Relaxed structures: Pmn21 WTe2(001) on F-43m BeS(110)

3 cells of WTe2(001) on 4 of BeS(110), with [100] along [1-10]; the film is strained by +3.3% and −1.6% in the plane and −0.1% along its normal. The learned potential PET-MAD placed the film on the substrate, for up to three pairs of terminations. DFT then relaxed up to 6 Å on each side of the interface, with the rest of the substrate held and the rest of the film rigid, and the same atoms of each slab alone.

The interface (44 Be, 44 S, 24 Te and 12 W atoms), relaxed in r2SCAN+rVV10:
124
Lattice="3.4399 0 0 0 19.4589 0 0 0 44.8" pbc="T T F"
S 1.717 3.59 6.561
S 1.717 8.455 6.561
S 1.717 13.319 6.561
S 1.717 18.184 6.561
Be 3.438 4.526 7.052
Be 3.438 9.39 7.052
Be 3.438 14.255 7.052
Be 3.438 19.12 7.052
Be 1.722 2.434 8.311
Be 1.722 7.299 8.311
Be 1.722 12.164 8.311
Be 1.722 17.029 8.311
S 0.002 1.22 8.369
S 0.002 6.085 8.369
S 0.002 10.949 8.369
S 0.002 15.814 8.369
S 1.72 3.641 10.067
Be 0.001 4.861 10.097
S 1.72 8.506 10.067
Be 0.001 9.726 10.097
S 1.72 13.371 10.067
Be 0.001 14.591 10.097
S 1.72 18.235 10.067
Be 0.001 19.455 10.097
S 0 1.216 11.79
Be 1.72 2.432 11.79
S 0 6.081 11.79
Be 1.72 7.297 11.79
S 0 10.946 11.79
Be 1.72 12.162 11.79
S 0 15.81 11.79
Be 1.72 17.026 11.79
Be 0 0 13.51
S 1.72 3.649 13.51
Be 0 4.865 13.51
S 1.72 8.513 13.51
Be 0 9.729 13.51
S 1.72 13.378 13.51
Be 0 14.594 13.51
S 1.72 18.243 13.51
S 0 1.216 15.23
Be 1.72 2.432 15.23
S 0 6.081 15.23
Be 1.72 7.297 15.23
S 0 10.946 15.23
Be 1.72 12.162 15.23
S 0 15.81 15.23
Be 1.72 17.026 15.23
Be 0 0 16.95
S 1.72 3.649 16.95
Be 0 4.865 16.95
S 1.72 8.513 16.95
Be 0 9.729 16.95
S 1.72 13.378 16.95
Be 0 14.594 16.95
S 1.72 18.243 16.95
S 0 1.216 18.67
Be 1.72 2.432 18.67
S 0 6.081 18.67
Be 1.72 7.297 18.67
S 0 10.946 18.67
Be 1.72 12.162 18.67
S 0 15.81 18.67
Be 1.72 17.026 18.67
S 1.72 3.646 20.383
Be 0 4.866 20.371
S 1.72 8.504 20.391
Be 3.439 9.724 20.374
S 1.72 13.37 20.395
Be 0 14.59 20.375
S 1.72 18.227 20.391
Be 0 19.448 20.363
S 0 1.227 22.079
Be 1.72 2.437 22.131
S 3.439 6.088 22.106
S 3.439 10.95 22.105
S 3.439 15.81 22.118
Be 1.719 7.308 22.162
Be 1.719 12.164 22.159
Be 1.719 17.029 22.16
Be 0 4.549 23.443
Be 0 19.177 23.436
Be 3.439 9.429 23.469
Be 3.439 14.271 23.465
S 1.72 3.581 23.874
S 1.719 8.466 23.901
S 1.719 13.312 23.911
S 1.72 18.222 23.883
Te 3.439 10.881 27.008
Te 3.439 4.431 27.073
Te 3.439 17.351 27.072
Te 1.719 1.095 27.643
Te 1.719 7.578 27.662
Te 1.719 14.098 27.66
W 1.719 5.056 29.042
W 1.719 11.536 28.981
W 1.718 18.018 29.034
W 3.438 2.737 29.204
W 3.439 9.23 29.186
W 3.438 15.711 29.231
Te 3.438 13.155 30.546
Te 3.438 0.2 30.564
Te 3.438 6.699 30.575
Te 1.718 3.374 31.181
Te 1.719 9.889 31.151
Te 1.718 16.359 31.201
Te 1.72 6.095 34.222
Te 1.72 12.581 34.222
Te 1.72 19.068 34.222
Te 0.001 2.874 34.836
Te 0.001 9.36 34.836
Te 0.001 15.847 34.836
W 3.439 5.426 36.193
W 3.439 11.912 36.193
W 3.439 18.398 36.193
W 1.722 1.255 36.379
W 1.722 7.742 36.379
W 1.722 14.228 36.379
Te 1.721 3.807 37.755
Te 1.721 10.293 37.755
Te 1.721 16.779 37.755
Te 0.004 0.585 38.349
Te 0.004 7.071 38.349
Te 0.004 13.557 38.349

The strained slab of Pmn21 WTe2(001) alone (24 Te and 12 W atoms), relaxed in r2SCAN+rVV10:
36
Lattice="3.4399 0 0 0 19.4589 0 0 0 25.6" pbc="T T F"
Te 3.437 4.401 7.158
Te 3.437 10.889 7.159
Te 3.437 17.375 7.159
Te 1.718 1.105 7.763
Te 1.717 7.592 7.764
Te 1.716 14.079 7.764
W 1.717 5.052 9.125
W 1.717 11.54 9.125
W 1.718 18.026 9.125
W 3.438 2.742 9.316
W 3.438 9.229 9.317
W 3.438 15.715 9.317
Te 3.439 0.2 10.672
Te 3.438 6.686 10.67
Te 3.439 13.174 10.671
Te 1.719 3.386 11.286
Te 1.718 9.874 11.286
Te 1.718 16.36 11.286
Te 1.715 5.989 14.297
Te 1.715 12.475 14.297
Te 1.715 18.962 14.297
Te 3.435 2.768 14.912
Te 3.435 9.254 14.912
Te 3.435 15.741 14.912
W 3.434 5.32 16.269
W 3.434 11.806 16.269
W 3.434 18.292 16.269
W 1.716 1.149 16.455
W 1.716 7.636 16.455
W 1.716 14.122 16.455
Te 1.715 3.7 17.83
Te 1.715 10.187 17.83
Te 1.715 16.673 17.83
Te 3.439 0.479 18.425
Te 3.439 6.965 18.425
Te 3.439 13.451 18.425
